Relaxed surfaces of Cu2MgGeTe4 (I-4)

Miller indices refer to the conventional cell with roughly a = 6.1 Å, c = 12.2 Å. A slab's termination, or an adsorbate's site, needn't be the most stable one. Unless it was free, the lattice is the bulk crystal's, which may come from another functional.

A (112) slab (6 Cu, 3 Ge, 3 Mg and 12 Te atoms), relaxed in r2SCAN with the first 8 atoms held:
24
Lattice="7.4848 0 0 0 8.629 0 0 0 22.3349" pbc="T T F"
Mg 4.998 0 10.686
Ge 1.255 2.157 10.686
Cu 4.998 4.314 10.686
Cu 1.255 6.472 10.686
Te 2.548 4.343 11.442
Te 6.261 2.284 11.612
Te 6.294 6.345 11.564
Te 2.402 8.6 11.649
Ge 3.67 6.591 6.761
Cu 7.388 0.191 7.84
Te 4.904 0.15 7.892
Cu 3.636 2.299 7.893
Te 4.835 4.488 8.011
Te 1.127 2.369 8.059
Te 1.318 6.811 8.1
Mg 7.352 4.681 9.057
Cu 6.283 2.054 14.247
Cu 2.474 8.546 14.236
Mg 2.491 4.179 14.266
Ge 6.287 6.416 14.269
Te 3.861 1.906 15.006
Te 3.803 6.528 15.126
Te 0.049 8.564 15.133
Te 7.341 4.227 15.268

A (112) slab (6 Cu, 3 Ge, 3 Mg and 12 Te atoms), relaxed in r2SCAN with the first 8 atoms held:
24
Lattice="7.4848 0 0 0 8.629 0 0 0 22.3349" pbc="T T F"
Mg 4.998 0 10.686
Ge 1.255 2.157 10.686
Cu 4.998 4.314 10.686
Cu 1.255 6.472 10.686
Te 2.548 4.343 11.442
Te 6.261 2.284 11.612
Te 6.294 6.345 11.564
Te 2.402 8.6 11.649
Ge 3.672 6.581 6.766
Cu 7.383 0.178 7.843
Te 4.904 0.137 7.892
Cu 3.634 2.288 7.891
Te 4.832 4.475 8.018
Te 1.128 2.351 8.061
Te 1.324 6.798 8.102
Mg 7.354 4.673 9.049
Cu 6.273 2.109 14.236
Cu 2.456 8.595 14.232
Mg 2.457 4.248 14.272
Ge 6.271 6.453 14.273
Te 3.841 1.964 14.938
Te 3.791 6.572 15.116
Te 0.037 8.607 15.107
Te 7.322 4.271 15.285

A (110) slab (12 Cu, 6 Ge, 6 Mg and 24 Te atoms), relaxed in r2SCAN with the first 24 atoms held:
48
Lattice="8.629 0 0 0 12.2322 0 0 0 27.2635" pbc="T T F"
Te 0.029 1.566 11.348
Te 4.343 7.682 11.348
Cu 2.157 3.058 11.474
Ge 6.472 3.058 11.474
Ge 2.157 9.174 11.474
Cu 6.472 9.174 11.474
Te 4.286 1.566 11.601
Te 8.6 7.682 11.601
Mg 0 0 13.632
Cu 4.314 0 13.632
Te 2.03 4.55 13.603
Cu 0 6.116 13.632
Mg 4.314 6.116 13.632
Te 6.345 10.666 13.603
Te 6.599 4.55 13.661
Te 2.284 10.666 13.661
Te 4.343 1.566 15.662
Te 0.029 7.682 15.662
Ge 2.157 3.058 15.789
Cu 6.472 3.058 15.789
Cu 2.157 9.174 15.789
Ge 6.472 9.174 15.789
Te 8.6 1.566 15.916
Te 4.286 7.682 15.916
Te 4.243 7.502 6.914
Te 2.52 2.265 7.733
Ge 6.364 8.013 8.273
Cu 4.324 9.512 8.49
Mg 4.174 0.181 9.186
Te 6.324 4.377 9.204
Cu 4.48 6.214 9.173
Te 1.977 10.451 9.156
Cu 1.416 0.703 9.343
Te 6.458 10.695 9.255
Te 2.4 4.566 9.389
Mg 8.559 5.928 9.438
Mg 4.385 12.044 17.825
Cu 2.899 6.82 17.92
Te 1.914 10.682 17.875
Te 6.486 4.579 18.008
Cu 8.463 0.098 18.091
Te 2.338 4.335 18.107
Mg 0.14 6.297 18.077
Te 6.62 10.493 18.06
Cu 8.62 3.396 18.773
Ge 6.579 1.897 18.991
Te 1.794 8.381 19.53
Te 0.071 1.386 20.349

A (101) slab (6 Cu, 3 Ge, 3 Mg and 12 Te atoms), relaxed in r2SCAN with the first 10 atoms held:
24
Lattice="6.1016 0 0 -3.0508 6.8348 0 0 0 30.0997" pbc="T T F"
Cu 3.051 0.013 12.02
Te 1.595 4.881 12.62
Mg 0 2.749 13.385
Te 1.636 0.637 14.113
Ge 3.051 5.486 14.75
Te 4.507 3.421 15.547
Cu 3.051 1.388 16.115
Te 1.415 6.171 16.719
Cu 0 4.124 17.48
Te 1.595 2.157 18.08
Te 4.925 0.744 7.135
Mg 0.421 5.718 8.434
Te 1.654 3.288 8.556
Ge 0.003 1.414 9.281
Te -1.643 6.155 10.166
Cu 2.974 4.079 10.581
Te 4.46 2.076 11.277
Mg 6.049 0.059 18.874
Te -1.425 4.746 19.53
Ge 3.037 2.764 20.212
Te 4.392 0.641 21.083
Cu 0.38 5.024 21.199
Cu 0.06 2.138 21.866
Te 1.926 3.561 22.474

A (211) slab (8 Cu, 4 Ge, 4 Mg and 16 Te atoms), relaxed in r2SCAN with the first 12 atoms held:
32
Lattice="7.4848 0 0 0.0237 11.4228 0 0 0 24.698" pbc="T T F"
Te 6.212 9.842 10.43
Cu 3.766 10.608 10.88
Te 4.961 5.817 11.287
Cu 2.511 6.529 11.546
Te 3.735 1.544 11.979
Ge 1.255 2.45 12.212
Te 2.62 8.912 12.487
Mg 0.024 9.793 12.877
Te 1.215 4.948 13.094
Cu 6.253 5.714 13.543
Te 7.448 0.923 13.95
Cu 4.998 1.635 14.209
Te 4.861 6.742 7.363
Te 3.947 4.024 7.596
Te 2.857 11.023 8.419
Mg 2.878 8.406 8.561
Cu 1.802 3.987 8.828
Te 1.174 6.407 9.284
Cu 0.614 11.179 9.472
Ge 6.24 7.3 9.626
Te 0.169 2.297 9.798
Mg 4.977 3.277 10.122
Te 6.124 8.137 14.569
Ge 3.662 9.106 14.926
Te 5.06 4.005 15.093
Mg 2.538 5.01 15.643
Cu 1.721 1.253 15.739
Te 3.901 0.063 15.961
Cu 0.2 7.107 16.217
Ge 6.928 4.937 16.655
Te 2.574 7.57 16.759
Te 1.222 3.173 17.315

A (102) slab (10 Cu, 5 Ge, 5 Mg and 20 Te atoms), relaxed in r2SCAN with the first 8 atoms held:
40
Lattice="6.1016 0 0 0 17.2785 0 0 0 23.1381" pbc="T T F"
Te 1.595 2.284 11.503
Te 1.415 6.523 11.48
Mg 0 0.021 11.555
Cu 0 4.34 11.555
Cu 0 8.66 11.555
Ge 0 12.979 11.555
Te 1.636 15.064 11.578
Te 1.456 10.768 11.659
Te 1.32 10.799 6.874
Te 1.627 2.008 7.064
Te 1.662 15.06 7.145
Te 1.787 6.492 7.265
Cu 0.52 8.629 7.824
Cu 0.481 12.956 7.781
Ge 0.461 17.168 7.84
Mg 0.932 4.236 8.641
Mg 2.793 10.864 9.151
Te 4.441 0.053 9.317
Cu 2.943 2.209 9.298
Te 4.602 13.059 9.346
Te 4.688 8.756 9.432
Cu 3.024 15.113 9.379
Te 4.441 4.304 9.518
Ge 3.161 6.628 9.451
Te 4.628 8.769 13.63
Ge 3.151 2.206 13.729
Te 4.683 4.365 13.702
Cu 3.094 10.848 13.666
Te 4.48 13.056 13.681
Te 4.515 17.217 13.826
Mg 2.911 6.564 13.881
Cu 2.89 15.138 13.892
Cu 0.516 0.067 15.225
Cu 0.494 4.409 15.314
Mg 0.655 13.043 15.298
Te 1.684 2.247 15.833
Ge 6.047 8.785 15.92
Te 1.836 10.636 15.926
Te 1.724 15.347 16.139
Te 1.407 6.546 16.191

A (114) slab (10 Cu, 5 Ge, 5 Mg and 20 Te atoms), relaxed in r2SCAN with the first 16 atoms held:
40
Lattice="8.629 0 0 4.3145 10.5767 0 0 0 25.6972" pbc="T T F"
Te 2.284 4.466 11.019
Ge 6.472 7.065 11.006
Cu 10.786 7.065 11.006
Te 6.345 4.419 11.052
Te 4.286 8.031 12.15
Mg 4.314 0.017 12.253
Cu 8.629 0.017 12.253
Te 8.658 7.825 12.296
Te 2.03 0.899 13.547
Te 6.599 0.946 13.514
Ge 2.157 3.545 13.501
Cu 6.472 3.545 13.501
Te 8.6 4.511 14.645
Mg 4.314 7.073 14.748
Cu 8.629 7.073 14.748
Te 4.343 4.305 14.791
Te 7.784 4.438 6.985
Te 4.966 4.107 7.124
Cu 8.353 6.639 7.938
Ge 6.338 0.038 8.131
Mg 4.116 6.321 8.521
Te 10.469 7.842 8.543
Te 6.333 8.04 8.578
Cu 6.339 10.475 9.278
Cu 4.351 3.642 9.607
Mg 8.57 3.618 9.568
Te 4.242 1 9.664
Te 8.379 0.83 9.811
Te 10.669 8.121 15.902
Te 6.574 8.193 15.881
Cu 2.173 0.243 16.059
Ge 6.397 0.225 16.072
Cu 4.095 3.615 17.237
Mg 8.755 3.419 17.305
Te 8.597 0.651 17.414
Te 4.238 1.04 17.36
Cu 10.081 6.427 17.669
Ge 7.711 6.66 17.689
Te 6.317 4.566 18.212
Te 2.224 4.376 18.793

A (110) slab (12 Cu, 6 Ge, 6 Mg and 24 Te atoms), relaxed in r2SCAN:
48
Lattice="8.629 0 0 0 12.2322 0 0 0 27.3213" pbc="T T F"
Te 6.648 4.309 7.13
Te 2.035 4.5 7.362
Cu 8.505 5.717 7.957
Mg 4.492 5.232 8.522
Te 4.221 1.576 9.12
Te 0.013 7.933 9.097
Ge 6.423 9.587 9.102
Cu 6.429 3.039 9.332
Te 4.313 7.864 9.341
Te 8.473 1.431 9.359
Ge 1.989 2.951 9.432
Cu 2.141 8.965 9.956
Cu 4.287 6.204 11.337
Mg 0.034 6.271 11.335
Te 6.358 4.625 11.435
Cu 8.486 0.118 11.527
Mg 4.395 0.177 11.488
Te 2.252 4.576 11.549
Te 2.007 10.9 11.548
Te 6.554 10.684 11.566
Te 4.329 7.738 13.447
Te 8.626 1.654 13.587
Cu 2.162 3.075 13.641
Ge 6.452 3.188 13.671
Te 0.003 7.77 13.734
Cu 6.467 9.191 13.68
Ge 2.177 9.304 13.65
Te 4.3 1.622 13.874
Te 2.075 4.568 15.755
Te 6.622 4.784 15.774
Cu 0.143 6.234 15.795
Mg 4.234 6.293 15.834
Te 6.377 10.692 15.772
Te 2.271 10.741 15.886
Cu 4.342 0.088 15.984
Mg 8.595 0.155 15.986
Cu 6.488 2.849 17.365
Ge 6.64 9.067 17.889
Te 4.316 1.748 17.981
Te 0.156 7.547 17.962
Cu 2.2 9.155 17.989
Te 8.616 1.816 18.225
Ge 2.206 3.471 18.219
Te 4.408 7.692 18.201
Mg 4.137 11.349 18.799
Cu 0.124 11.833 19.364
Te 6.594 10.616 19.959
Te 1.981 10.425 20.191

A (110) slab (12 Cu, 6 Ge, 6 Mg and 24 Te atoms), relaxed in r2SCAN:
48
Lattice="8.629 0 0 0 12.2322 0 0 0 27.3213" pbc="T T F"
Te 6.648 4.371 7.146
Te 2.085 4.528 7.377
Cu 8.55 5.711 7.96
Mg 4.505 5.185 8.617
Te 4.243 1.586 9.114
Te 0.021 7.936 9.095
Ge 6.435 9.593 9.091
Te 8.485 1.435 9.339
Cu 6.457 3.058 9.331
Ge 2.001 2.949 9.42
Te 4.34 7.858 9.354
Cu 2.161 8.953 9.937
Mg 0.048 6.269 11.332
Te 6.371 4.626 11.449
Cu 4.295 6.203 11.356
Cu 8.501 0.12 11.514
Mg 4.408 0.166 11.471
Te 2.261 4.567 11.546
Te 2.014 10.889 11.534
Te 6.57 10.678 11.564
Te 4.335 7.733 13.462
Te -0.001 1.646 13.588
Cu 2.16 3.074 13.646
Ge 2.176 9.295 13.643
Ge 6.453 3.179 13.679
Te 0.001 7.762 13.733
Cu 6.469 9.19 13.675
Te 4.294 1.617 13.859
Te 2.059 4.562 15.757
Te 6.615 4.773 15.787
Cu 0.128 6.236 15.807
Te 6.368 10.683 15.775
Mg 4.221 6.282 15.85
Te 2.258 10.742 15.873
Cu 4.334 0.087 15.965
Mg 8.58 0.153 15.989
Cu 6.468 2.836 17.384
Ge 6.628 9.065 17.901
Te 4.289 1.742 17.967
Te 0.144 7.551 17.982
Cu 2.172 9.174 17.99
Te 8.608 1.82 18.226
Ge 2.194 3.477 18.23
Te 4.386 7.702 18.207
Mg 4.124 11.301 18.705
Cu 0.079 11.828 19.361
Te 6.544 10.644 19.944
Te 1.981 10.487 20.175
